Relaxed structures from a DFT study of these cases:
- tetrakis(dimethylamido)hafnium adsorbed on a full inhibitor layer of hexafluoroacetylacetone (enol) (bound by Hhfac + OH* → C5HO2F6* + H2O; 2.5 per nm²) on amorphous HfO2 with 6.7 OH per nm²
- the reaction Hf(NMe2)4 → HfC8H24N4(H)* (in which the surface's O-H bond parts, with what it took from the surface in brackets; Hf(NMe2)4 = tetrakis(dimethylamido)hafnium) at a full inhibitor layer of hexafluoroacetylacetone (enol) (bound by Hhfac + OH* → C5HO2F6* + H2O; 2.5 per nm²) on amorphous HfO2 with 6.7 OH per nm²
- the reaction O-H* + Hf(NMe2)4 → O-Hf(NMe2)3* + HNMe2 (Hf(NMe2)4 = tetrakis(dimethylamido)hafnium) at a full inhibitor layer of hexafluoroacetylacetone (enol) (bound by Hhfac + OH* → C5HO2F6* + H2O; 2.5 per nm²) on amorphous HfO2 with 6.7 OH per nm²
- the reaction [C5HF6O2]* + Hf(NMe2)4 → NMe2* + [C5HF6O2]Hf(NMe2)3* (Hf(NMe2)4 = tetrakis(dimethylamido)hafnium) at a full inhibitor layer of hexafluoroacetylacetone (enol) (bound by Hhfac + OH* → C5HO2F6* + H2O; 2.5 per nm²) on amorphous HfO2 with 6.7 OH per nm²
- tetrakis(dimethylamido)hafnium adsorbed on a full inhibitor layer of hexafluoroacetylacetone (enol) (bound by Hhfac + OH* → C5HO2F6* + H2O; 2.5 per nm²), less one molecule per cell, on amorphous HfO2 with 6.7 OH per nm²
- the reaction Hf(NMe2)4 → HfC8H24N4(H)* (in which the surface's O-H bond parts, with what it took from the surface in brackets; Hf(NMe2)4 = tetrakis(dimethylamido)hafnium) at a full inhibitor layer of hexafluoroacetylacetone (enol) (bound by Hhfac + OH* → C5HO2F6* + H2O; 2.5 per nm²), less one molecule per cell, on amorphous HfO2 with 6.7 OH per nm²
- the reaction O-H* + Hf(NMe2)4 → O-Hf(NMe2)3* + HNMe2 (Hf(NMe2)4 = tetrakis(dimethylamido)hafnium) at a full inhibitor layer of hexafluoroacetylacetone (enol) (bound by Hhfac + OH* → C5HO2F6* + H2O; 2.5 per nm²), less one molecule per cell, on amorphous HfO2 with 6.7 OH per nm²
- the reaction [C5HF6O2]* + Hf(NMe2)4 → NMe2* + [C5HF6O2]Hf(NMe2)3* (Hf(NMe2)4 = tetrakis(dimethylamido)hafnium) at a full inhibitor layer of hexafluoroacetylacetone (enol) (bound by Hhfac + OH* → C5HO2F6* + H2O; 2.5 per nm²), less one molecule per cell, on amorphous HfO2 with 6.7 OH per nm²

They can include metastable forms and reference structures, such as a clean host or a free molecule. Learned potentials proposed many of the starting structures, and made any amorphous part.

A slab (C21F18H31Hf29N3O66), relaxed in r2SCAN+rVV10 with the first 49 atoms held:
168
Lattice="11.0452 0 0 -0.3012 10.8186 0 0 0 35" pbc="T T F"
H 3.936 6.808 6
O 4.147 7.473 6.655
H 0.503 1.544 7.021
H 2.618 3.776 7.005
O 1.034 0.885 7.479
O 1.971 3.436 7.627
H 6.892 8.544 7.691
O 1.544 9.102 7.869
O 9.528 8.735 8.066
Hf 3.057 7.979 8.209
H 4.377 10.627 8.22
O 2.018 6.307 8.3
O 4.565 9.685 8.311
O 6.901 8.257 8.61
Hf -0.088 9.996 8.559
O 10.165 4.413 8.75
Hf 2.333 1.742 8.914
O 4.261 1.958 8.916
Hf 1.026 4.792 8.981
H 6.879 6.044 8.958
O 9.872 0.572 9.287
O 6.962 5.309 9.578
O 7.571 2.533 9.751
Hf 8.725 8.243 9.782
O 1.72 0.124 9.932
Hf 5.617 9.168 10.042
O 1.548 3.061 10.13
Hf 8.717 4.309 10.109
O 3.958 7.954 10.117
Hf 5.618 2.347 10.356
O 9.403 6.454 10.389
O 10.53 9.066 10.431
O 5.564 0.263 10.567
Hf 8.797 1.012 10.78
O 7.66 9.826 10.836
O 0.983 5.385 10.872
O 5.046 4.194 10.951
O 6.887 7.56 10.973
O 9.74 2.813 11.216
Hf 6.206 5.764 11.69
O 1.466 8.172 11.661
Hf 0.733 10.249 11.7
Hf -0.152 6.857 11.828
Hf 0.517 3.438 11.92
O 7.726 4.499 11.956
O 4.279 2.079 12.061
O 6.846 1.814 12.203
Hf 3.387 7.977 12.179
O 5.192 9.052 12.168
O 9.973 0.158 12.236
O 0.999 1.492 12.345
O 4.158 6.134 12.388
Hf 5.176 0.32 12.648
O 10.296 5.053 12.62
O 2.819 10.164 12.574
Hf 4.039 3.932 12.803
O 9.399 8.105 12.766
Hf 7.368 8.687 12.75
O 2.057 4.085 13.193
O 6.791 6.859 13.453
Hf 7.423 3.219 13.616
O 5.78 4.364 13.589
O 6.661 10.451 13.554
O 0.444 9.879 13.72
O 0.395 6.9 13.919
Hf 10.704 1.032 13.951
O 10.954 3.128 14.17
O 8.803 1.748 14.257
O 3.041 8.092 14.301
O 4.37 0.444 14.496
Hf 10.328 5.164 14.592
Hf 10.125 8.606 14.716
Hf 2.305 10.169 14.705
O 3.763 3.014 14.781
O 8.328 4.781 14.766
O 7.93 8.689 14.814
O 1.519 1.142 14.994
O 6.537 2.022 15.135
Hf 1.811 3.17 15.074
Hf 7.831 0.212 15.192
O 9.544 10.515 15.326
Hf 7.505 6.681 15.363
Hf 1.863 6.983 15.506
H 4.865 7.044 15.483
O 9.568 6.842 15.65
O 1.038 5.005 15.679
O 0.923 8.653 15.931
Hf 4.812 1.728 16.073
O 5.56 6.725 16.074
O 6.354 0.1 16.624
O 3.171 10.61 16.577
F 10.944 2.211 16.922
O 5.26 3.798 16.866
O 3.147 6.375 16.859
O 2.515 2.548 17.087
H 6.205 3.732 17.069
H 5.812 10.136 17.13
O 7.5 8.228 17.241
O 7.437 5.574 17.301
H 2.7 10.374 17.383
F 0.473 0.191 17.509
F 10.246 4.581 17.76
Hf 4.738 5.685 17.79
C 0.511 1.474 17.882
C 1.989 1.868 18.021
F 8.731 10.39 18.133
F 8.512 3.36 18.21
C 8.3 5.732 18.23
O 4.86 1.611 18.265
C 8.131 8.115 18.305
C 9.132 4.493 18.541
H 2.348 7.884 18.647
C 8.64 6.918 18.842
H 1.312 9.295 18.94
F 10.844 1.593 18.996
O 3.236 4.724 19.033
C 8.369 9.452 19.025
C 4.049 1.245 19.136
C 2.653 1.299 19.088
O 4.882 6.969 19.279
O 6.004 4.49 19.37
H 0.759 7.681 19.391
C 1.646 8.333 19.356
F 7.238 9.872 19.599
H 9.325 6.928 19.677
F 4.559 10 19.672
F 9.54 4.428 19.803
H 2.079 0.826 19.871
F 9.324 9.384 19.961
C 4.676 0.414 20.248
F 1.039 3.399 20.165
C 3.255 4.241 20.199
C 5.651 3.922 20.428
F 5.859 0.85 20.635
F 7.668 2.683 20.723
N 2.253 8.492 20.666
C 1.863 4.214 20.849
F 1.297 5.425 20.814
C 4.347 3.718 20.886
Hf 4.115 7.727 20.94
H 1.006 10.104 21.243
F 3.895 0.279 21.318
C 6.82 3.507 21.344
H 7.143 7.787 21.265
C 1.342 9.115 21.594
F 7.518 4.606 21.696
H 0.432 8.511 21.736
H 4.192 3.295 21.865
F 1.883 3.773 22.112
C 6.876 8.401 22.131
N 5.458 8.692 22.136
H 7.485 9.315 22.092
N 3.635 6.35 22.415
F 6.417 2.909 22.475
H 5.671 5.802 22.502
H 1.804 9.253 22.574
H 1.605 6.76 22.786
H 7.175 7.846 23.034
C 4.781 5.836 23.135
C 2.502 6.45 23.315
C 5.07 9.422 23.322
H 5.497 10.436 23.342
H 3.983 9.53 23.38
H 4.605 4.817 23.51
H 2.292 5.487 23.799
H 5.032 6.462 24.004
H 2.692 7.172 24.127
H 5.4 8.911 24.24

A slab (C15F18H14Hf28O66), relaxed in r2SCAN+rVV10 with the first 49 atoms held:
141
Lattice="11.0452 0 0 -0.3012 10.8186 0 0 0 30" pbc="T T F"
H 3.936 6.808 6
O 4.147 7.473 6.655
H 0.503 1.544 7.021
H 2.618 3.776 7.005
O 1.034 0.885 7.479
O 1.971 3.436 7.627
H 6.892 8.544 7.691
O 1.544 9.102 7.87
O 9.528 8.735 8.066
Hf 3.057 7.979 8.209
H 4.377 10.627 8.22
O 2.018 6.307 8.3
O 4.565 9.685 8.312
O 6.901 8.257 8.61
Hf -0.088 9.996 8.559
O 10.165 4.413 8.75
Hf 2.333 1.742 8.914
O 4.261 1.958 8.916
Hf 1.026 4.792 8.981
H 6.879 6.044 8.958
O 9.872 0.572 9.287
O 6.962 5.309 9.578
O 7.571 2.533 9.751
Hf 8.725 8.243 9.782
O 1.72 0.124 9.932
Hf 5.617 9.168 10.042
O 1.548 3.061 10.13
Hf 8.717 4.309 10.109
O 3.958 7.954 10.117
Hf 5.618 2.347 10.356
O 9.403 6.454 10.389
O 10.53 9.066 10.431
O 5.564 0.263 10.567
Hf 8.797 1.012 10.78
O 7.66 9.826 10.836
O 0.983 5.385 10.872
O 5.046 4.194 10.951
O 6.887 7.56 10.973
O 9.74 2.813 11.216
Hf 6.206 5.764 11.69
O 1.466 8.172 11.661
Hf 0.733 10.249 11.7
Hf -0.152 6.857 11.828
Hf 0.517 3.438 11.92
O 7.726 4.499 11.956
O 4.279 2.079 12.061
O 6.846 1.814 12.203
Hf 3.387 7.977 12.179
O 5.192 9.052 12.168
O 9.958 0.184 12.26
O 0.997 1.5 12.349
O 4.188 6.144 12.383
O 10.284 5.043 12.596
O 2.792 10.171 12.575
Hf 5.155 0.312 12.652
Hf 7.388 8.708 12.729
Hf 4.047 3.924 12.837
O 9.413 8.119 12.775
O 2.063 4.118 13.208
O 6.839 6.863 13.431
O 6.685 10.47 13.505
Hf 7.404 3.191 13.608
O 5.778 4.366 13.638
O 0.426 9.91 13.714
O 0.391 6.874 13.91
Hf 10.743 1.073 13.983
O -0.043 3.156 14.198
O 8.822 1.791 14.301
O 3.039 8.058 14.276
O 4.427 0.196 14.549
Hf 10.259 5.148 14.576
O 3.774 2.768 14.685
Hf 10.138 8.633 14.725
Hf 2.246 10.123 14.734
O 8.279 4.774 14.796
O 7.913 8.729 14.82
O 1.526 1.184 15.044
O 6.485 1.953 15.095
Hf 1.88 3.307 15.114
H 4.873 7.332 15.133
Hf 7.843 0.208 15.16
Hf 7.505 6.711 15.329
Hf 1.851 6.859 15.423
O 9.558 10.534 15.36
O 3.232 5.22 15.557
O 9.53 6.855 15.611
O 0.789 5.033 15.831
O 5.449 6.96 15.827
O 0.933 8.647 15.847
Hf 4.751 1.561 16.043
O 6.428 0.048 16.648
O 3.101 10.578 16.656
O 5.217 3.634 16.843
H 6.179 3.662 16.751
Hf 4.484 5.55 16.992
O 2.651 2.525 17.079
F 0.015 2.665 17.16
O 7.082 5.483 17.163
O 2.982 7.167 17.178
H 5.991 10.098 17.211
O 7.702 8.086 17.283
H 2.489 10.594 17.4
H 3.127 8.074 17.467
F 0.302 0.599 17.763
C 0.578 1.867 18.092
C 2.103 2.044 18.123
F 7.911 3.062 18.056
C 7.812 5.419 18.22
O 4.939 1.504 18.318
C 8.343 7.757 18.29
O 3.191 4.883 18.613
F 10.334 8.9 18.731
C 8.534 6.443 18.774
O 5.246 6.649 18.782
F 8.511 10.082 18.768
C 7.771 4.068 18.936
F 0.583 4.821 19.062
C 9.03 8.895 19.07
C 2.756 1.583 19.243
C 4.165 1.491 19.281
F -0.01 2.119 19.261
F 6.581 3.916 19.547
C 2.759 5.538 19.598
H 9.128 6.273 19.658
C 4.662 6.989 19.84
F 8.725 3.944 19.859
F 5.919 8.984 19.972
H 2.182 1.335 20.124
C 1.375 5.1 20.1
C 3.409 6.565 20.274
F 8.958 8.725 20.397
F 6.101 1.095 20.611
C 4.805 1.367 20.677
C 5.47 7.957 20.714
F 0.778 6.053 20.83
F 1.476 4.003 20.865
H 2.965 6.996 21.156
F 6.535 7.319 21.22
F 4.645 2.522 21.35
F 4.201 0.398 21.391
F 4.763 8.456 21.729

A slab (C23F18H38Hf29N4O66), relaxed in r2SCAN+rVV10 with the first 49 atoms held:
178
Lattice="11.0452 0 0 -0.3012 10.8186 0 0 0 35" pbc="T T F"
H 3.936 6.808 6
O 4.147 7.473 6.655
H 0.503 1.544 7.021
H 2.618 3.776 7.005
O 1.034 0.885 7.479
O 1.971 3.436 7.627
H 6.892 8.544 7.691
O 1.544 9.102 7.869
O 9.528 8.735 8.066
Hf 3.057 7.979 8.209
H 4.377 10.627 8.22
O 2.018 6.307 8.3
O 4.565 9.685 8.311
O 6.901 8.257 8.61
Hf -0.088 9.996 8.559
O 10.165 4.413 8.75
Hf 2.333 1.742 8.914
O 4.261 1.958 8.916
Hf 1.026 4.792 8.981
H 6.879 6.044 8.958
O 9.872 0.572 9.287
O 6.962 5.309 9.578
O 7.571 2.533 9.751
Hf 8.725 8.243 9.782
O 1.72 0.124 9.932
Hf 5.617 9.168 10.042
O 1.548 3.061 10.13
Hf 8.717 4.309 10.109
O 3.958 7.954 10.117
Hf 5.618 2.347 10.356
O 9.403 6.454 10.389
O 10.53 9.066 10.431
O 5.564 0.263 10.567
Hf 8.797 1.012 10.78
O 7.66 9.826 10.836
O 0.983 5.385 10.872
O 5.046 4.194 10.951
O 6.887 7.56 10.973
O 9.74 2.813 11.216
Hf 6.206 5.764 11.69
O 1.466 8.172 11.661
Hf 0.733 10.249 11.7
Hf -0.152 6.857 11.828
Hf 0.517 3.438 11.92
O 7.726 4.499 11.956
O 4.279 2.079 12.061
O 6.846 1.814 12.203
Hf 3.387 7.977 12.179
O 5.192 9.052 12.168
O 9.958 0.178 12.258
O 0.995 1.492 12.342
O 4.192 6.146 12.379
Hf 5.16 0.313 12.646
O 10.29 5.044 12.595
O 2.797 10.175 12.575
Hf 7.387 8.698 12.738
Hf 4.061 3.934 12.843
O 9.404 8.116 12.782
O 2.068 4.083 13.165
O 6.826 6.861 13.446
O 6.697 10.466 13.504
Hf 7.425 3.197 13.598
O 5.795 4.358 13.643
O 0.43 9.905 13.715
O 0.378 6.882 13.923
Hf 10.747 1.068 13.974
O -0.042 3.16 14.181
O 8.831 1.792 14.294
O 3.031 8.081 14.294
O 4.457 0.191 14.546
Hf 10.289 5.166 14.576
O 3.786 2.738 14.673
Hf 10.141 8.628 14.733
Hf 2.264 10.123 14.722
O 8.307 4.786 14.755
O 7.91 8.712 14.85
O 1.528 1.19 15.023
O 6.515 1.966 15.12
Hf 1.882 3.311 15.061
Hf 7.846 0.215 15.154
H 4.943 7.305 15.2
O 3.245 5.19 15.34
Hf 7.525 6.681 15.341
O 9.556 10.536 15.36
Hf 1.872 6.884 15.495
O 9.54 6.854 15.651
O 0.809 5.009 15.845
O 5.48 6.894 15.905
O 0.914 8.676 15.872
Hf 4.773 1.585 16.025
O 3.115 10.63 16.638
O 6.444 0.035 16.669
H 6.109 3.771 16.814
O 5.151 3.642 16.886
Hf 4.274 5.573 16.931
F -0.029 2.532 17.104
O 2.625 2.499 17.057
O 7.33 5.307 17.145
H 5.927 9.998 17.056
O 2.912 6.987 17.215
O 7.553 7.97 17.334
H 2.494 10.576 17.369
F 0.411 0.474 17.633
C 0.573 1.749 18.007
C 2.078 2.038 18.093
F 8.491 3.025 18.051
C 7.961 5.32 18.239
O 4.923 1.537 18.345
H 1.388 8.572 18.325
O 2.831 4.718 18.43
C 8.114 7.698 18.41
H 3.793 8.467 18.523
F 9.201 9.78 18.693
C 8.051 3.945 18.918
C 8.477 6.431 18.886
F 0.34 4.544 19.008
O 5.223 5.972 19.021
F 10.986 1.898 19.182
C 4.141 1.589 19.296
C 2.733 1.683 19.263
F 6.84 3.548 19.341
C 8.363 8.928 19.297
H 1.137 10.011 19.349
H 3.673 10.071 19.259
C 1.27 8.93 19.354
C 3.72 9.008 19.47
F 7.22 9.585 19.542
C 2.579 5.009 19.604
H 8.98 6.321 19.832
H 0.392 8.462 19.801
F 8.868 3.939 19.985
C 1.109 4.849 20.034
H 4.587 8.803 20.1
H 2.16 1.464 20.154
C 4.763 5.886 20.182
H 2.509 7.573 20.21
N 2.471 8.595 20.167
F 8.912 8.615 20.495
F 6.032 1.029 20.641
C 3.474 5.513 20.561
F 0.657 6.014 20.564
C 4.794 1.485 20.688
F 0.959 3.913 20.996
F 6.362 7.419 21.053
H 10.554 10.35 21.234
F 4.791 2.666 21.322
C 5.745 6.255 21.31
F 4.079 0.626 21.494
H 11 1.267 21.486
F 6.689 5.319 21.456
H 3.174 5.557 21.597
C 0.047 0.294 21.98
H 5.399 9.594 22.16
Hf 2.19 9.268 22.299
N 1.385 0.114 22.523
F 5.13 6.391 22.506
H 10.279 6.823 22.57
H 10.219 8.588 22.649
H 10.326 0.245 22.766
H 1.807 2.167 22.788
N 1.075 7.757 23.019
C 10.671 7.703 23.095
H 1.358 5.669 23.167
C 5.202 9.544 23.231
C 1.762 1.235 23.368
N 3.8 9.303 23.504
H 2.762 6.652 23.636
H 5.826 8.74 23.642
C 1.671 6.599 23.662
H 5.537 10.492 23.676
H 2.744 1.072 23.816
H 10.337 7.643 24.14
H 1.034 1.384 24.178
H 1.36 6.527 24.714
C 3.549 9.16 24.929
H 2.482 9.016 25.127
H 4.086 8.298 25.348
H 3.872 10.055 25.48

A slab (C18F12H38Hf29N4O65), relaxed in r2SCAN+rVV10 with the first 49 atoms held:
166
Lattice="11.0452 0 0 -0.3012 10.8186 0 0 0 32.5" pbc="T T F"
H 3.936 6.808 6
O 4.147 7.473 6.655
H 0.503 1.544 7.021
H 2.618 3.776 7.005
O 1.034 0.885 7.479
O 1.971 3.436 7.627
H 6.892 8.544 7.691
O 1.544 9.102 7.869
O 9.528 8.735 8.066
Hf 3.057 7.979 8.209
H 4.377 10.627 8.22
O 2.018 6.307 8.3
O 4.565 9.685 8.312
O 6.901 8.257 8.61
Hf -0.088 9.996 8.559
O 10.165 4.413 8.75
Hf 2.333 1.742 8.914
O 4.261 1.958 8.916
Hf 1.026 4.792 8.981
H 6.879 6.044 8.958
O 9.872 0.572 9.287
O 6.962 5.309 9.578
O 7.571 2.533 9.751
Hf 8.725 8.243 9.782
O 1.72 0.124 9.932
Hf 5.617 9.168 10.042
O 1.548 3.061 10.13
Hf 8.717 4.309 10.109
O 3.958 7.954 10.117
Hf 5.618 2.347 10.356
O 9.403 6.454 10.389
O 10.53 9.066 10.431
O 5.564 0.263 10.567
Hf 8.797 1.012 10.78
O 7.66 9.826 10.836
O 0.983 5.385 10.872
O 5.046 4.194 10.951
O 6.887 7.56 10.973
O 9.74 2.813 11.216
Hf 6.206 5.764 11.69
O 1.466 8.172 11.661
Hf 0.733 10.249 11.7
Hf -0.152 6.857 11.828
Hf 0.517 3.438 11.92
O 7.726 4.499 11.956
O 4.279 2.079 12.061
O 6.846 1.814 12.203
Hf 3.387 7.977 12.179
O 5.192 9.052 12.168
O 9.951 0.183 12.261
O 0.99 1.495 12.349
O 4.189 6.145 12.384
O 10.292 5.05 12.602
O 2.789 10.18 12.565
Hf 5.155 0.313 12.654
Hf 7.403 8.716 12.729
O 9.412 8.127 12.808
Hf 4.062 3.934 12.852
O 2.077 4.102 13.194
O 6.875 6.845 13.361
O 6.697 10.464 13.505
Hf 7.413 3.172 13.606
O 5.797 4.376 13.659
O 0.418 9.908 13.723
O 0.399 6.873 13.928
Hf 10.741 1.065 13.989
O -0.041 3.155 14.188
O 8.822 1.77 14.31
O 3.043 8.094 14.272
O 4.438 0.192 14.545
Hf 10.287 5.149 14.585
O 3.79 2.768 14.728
Hf 2.249 10.122 14.727
O 8.319 4.718 14.765
Hf 10.137 8.615 14.769
O 7.875 8.706 14.904
O 1.52 1.201 15.051
O 6.483 1.937 15.079
Hf 1.887 3.297 15.106
H 4.848 7.612 15.066
Hf 7.831 0.196 15.172
Hf 7.458 6.616 15.229
Hf 1.898 6.843 15.422
O 9.552 10.523 15.378
O 3.336 5.293 15.467
O 9.48 6.832 15.615
O 5.448 7.171 15.691
O 0.835 5.024 15.822
O 0.945 8.634 15.859
Hf 4.773 1.559 16.062
O 3.066 10.641 16.623
O 6.427 0.09 16.703
H 7.03 4.571 16.853
O 6.761 5.497 16.862
Hf 4.613 5.677 16.917
O 5.046 3.553 17.007
F 10.75 2.608 17.115
O 2.381 2.703 17.175
O 2.956 7.04 17.238
H 5.908 10.14 17.241
H 2.449 10.665 17.362
H 2.973 7.838 17.774
H 5.027 3.345 17.949
H 0.19 6.449 18.143
C 1.79 2.248 18.191
C 0.302 2.616 18.327
O 5.48 7.285 18.34
O 4.61 1.38 18.395
H 9.531 6.454 18.598
H 10.454 7.959 18.653
F 0.175 3.848 18.831
H 8.316 4.695 18.762
O 4.047 5.032 18.92
C 10.508 6.877 18.851
H 8.1 2.95 19.016
F 10.673 1.771 19.112
C 2.361 1.495 19.207
C 3.727 1.172 19.251
F 6.542 9.513 19.308
C 7.895 3.948 19.438
H 6.798 4.077 19.425
C 5.607 7.34 19.579
H 1.902 6.793 19.889
H 1.741 1.21 20.043
F 7.848 7.92 19.957
C 4.235 5.432 20.107
C 6.598 8.409 20.066
N -0.175 6.595 20.224
F 3.871 9.87 20.158
C 4.198 0.372 20.482
C 4.997 6.507 20.528
H 1.101 8.267 20.457
C 1.108 7.168 20.555
F 5.441 0.687 20.828
N 8.43 4.092 20.768
F 2.307 4.263 20.791
C 3.562 4.535 21.148
F 4.229 3.359 21.222
H 8.119 2.069 21.311
F 6.399 8.764 21.338
F 3.408 0.527 21.55
Hf 9.738 5.481 21.511
H 5.125 6.7 21.581
H 1.394 6.927 21.584
H 10.864 2.695 21.7
C 7.891 3.086 21.665
H 6.797 3.161 21.755
H 10.069 8.422 22.316
F 3.551 5.067 22.373
H 1.282 2.883 22.681
C 0.197 3.068 22.656
H 8.318 3.188 22.667
N -0.115 4.473 22.821
N 8.814 6.8 22.754
H 8.451 8.883 22.863
C 9.262 8.153 23.002
H 7.377 5.414 23.415
H 10.794 2.455 23.454
H 6.852 7.104 23.488
C 7.716 6.434 23.621
H 9.633 8.277 24.032
H 1.498 4.915 24.117
C 0.401 4.988 24.07
H 0.126 6.037 24.196
H 7.998 6.484 24.684
H 0.004 4.432 24.934

A slab (C18F12H38Hf29N4O65), relaxed in r2SCAN+rVV10 with the first 49 atoms held:
166
Lattice="11.0452 0 0 -0.3012 10.8186 0 0 0 32.5" pbc="T T F"
H 3.936 6.808 6
O 4.147 7.473 6.655
H 0.503 1.544 7.021
H 2.618 3.776 7.005
O 1.034 0.885 7.479
O 1.971 3.436 7.627
H 6.892 8.544 7.691
O 1.544 9.102 7.869
O 9.528 8.735 8.066
Hf 3.057 7.979 8.209
H 4.377 10.627 8.22
O 2.018 6.307 8.3
O 4.565 9.685 8.312
O 6.901 8.257 8.61
Hf -0.088 9.996 8.559
O 10.165 4.413 8.75
Hf 2.333 1.742 8.914
O 4.261 1.958 8.916
Hf 1.026 4.792 8.981
H 6.879 6.044 8.958
O 9.872 0.572 9.287
O 6.962 5.309 9.578
O 7.571 2.533 9.751
Hf 8.725 8.243 9.782
O 1.72 0.124 9.932
Hf 5.617 9.168 10.042
O 1.548 3.061 10.13
Hf 8.717 4.309 10.109
O 3.958 7.954 10.117
Hf 5.618 2.347 10.356
O 9.403 6.454 10.389
O 10.53 9.066 10.431
O 5.564 0.263 10.567
Hf 8.797 1.012 10.78
O 7.66 9.826 10.836
O 0.983 5.385 10.872
O 5.046 4.194 10.951
O 6.887 7.56 10.973
O 9.74 2.813 11.216
Hf 6.206 5.764 11.69
O 1.466 8.172 11.661
Hf 0.733 10.249 11.7
Hf -0.152 6.857 11.828
Hf 0.517 3.438 11.92
O 7.726 4.499 11.956
O 4.279 2.079 12.061
O 6.846 1.814 12.203
Hf 3.387 7.977 12.179
O 5.192 9.052 12.168
O 9.953 0.182 12.26
O 0.992 1.495 12.35
O 4.189 6.145 12.384
O 10.292 5.05 12.601
O 2.79 10.179 12.565
Hf 5.154 0.313 12.654
Hf 7.403 8.716 12.729
O 9.411 8.127 12.808
Hf 4.062 3.934 12.852
O 2.077 4.103 13.194
O 6.874 6.846 13.361
O 6.696 10.464 13.506
Hf 7.413 3.172 13.606
O 5.796 4.375 13.659
O 0.419 9.908 13.723
O 0.399 6.873 13.928
Hf 10.742 1.065 13.989
O -0.041 3.155 14.188
O 8.822 1.769 14.309
O 3.043 8.094 14.272
O 4.438 0.191 14.546
Hf 10.287 5.15 14.585
O 3.79 2.767 14.729
Hf 2.249 10.122 14.728
O 8.32 4.718 14.764
Hf 10.137 8.615 14.77
O 7.875 8.706 14.906
O 1.519 1.2 15.052
O 6.484 1.938 15.081
Hf 1.886 3.298 15.106
H 4.849 7.611 15.069
Hf 7.832 0.195 15.173
Hf 7.458 6.616 15.229
Hf 1.898 6.843 15.423
O 9.552 10.524 15.378
O 3.335 5.292 15.469
O 9.48 6.832 15.615
O 5.449 7.171 15.695
O 0.834 5.025 15.823
O 0.945 8.634 15.86
Hf 4.774 1.559 16.062
O 3.065 10.641 16.624
O 6.428 0.092 16.706
H 7.036 4.566 16.849
O 6.762 5.49 16.857
Hf 4.613 5.675 16.917
O 5.042 3.552 17.01
F 10.733 2.591 17.102
O 2.363 2.712 17.176
O 2.957 7.041 17.238
H 5.91 10.142 17.243
H 2.447 10.665 17.361
H 2.973 7.838 17.775
H 5.023 3.345 17.953
C 1.771 2.249 18.187
H 0.172 6.43 18.175
C 0.279 2.607 18.316
O 5.489 7.273 18.344
O 4.593 1.386 18.394
H 9.509 6.42 18.61
H 10.421 7.932 18.682
F 0.14 3.839 18.816
H 8.04 3.181 18.924
O 4.035 5.035 18.917
H 8.034 4.956 18.947
C 10.479 6.849 18.876
F 10.652 1.76 19.102
C 3.709 1.177 19.248
C 2.341 1.495 19.202
F 6.539 9.51 19.309
C 7.763 4.068 19.522
H 6.663 4.06 19.608
C 5.576 7.352 19.585
H 1.858 6.791 19.922
H 1.721 1.202 20.035
F 7.813 7.911 20.006
C 4.185 5.456 20.102
C 6.568 8.415 20.081
F 3.848 9.879 20.161
N 10.828 6.564 20.253
C 4.18 0.381 20.481
C 4.927 6.543 20.528
H 1.039 8.25 20.503
C 1.058 7.15 20.592
F 2.265 4.253 20.743
F 5.423 0.695 20.823
N 8.393 4.07 20.817
H 8.231 1.979 21.133
C 3.5 4.562 21.138
F 4.193 3.405 21.255
F 6.345 8.788 21.345
F 3.391 0.544 21.549
C 7.966 2.935 21.612
Hf 9.714 5.444 21.559
H 5.022 6.753 21.582
H 1.346 6.902 21.618
H -0.057 2.743 21.657
H 6.876 2.932 21.756
F 3.435 5.115 22.352
H 10.076 8.352 22.435
H 8.434 2.951 22.6
H 1.343 2.939 22.723
C 0.254 3.079 22.651
N 8.764 6.753 22.791
H 8.426 8.842 22.845
N 10.916 4.458 22.877
C 9.212 8.103 23.057
H 10.838 2.404 23.39
H 7.272 5.39 23.372
H 6.769 7.089 23.416
C 7.614 6.405 23.596
H 9.503 8.234 24.111
C 0.317 4.924 24.171
H 1.414 4.903 24.252
H -0.017 5.948 24.346
H 7.838 6.454 24.673
H -0.077 4.298 24.986
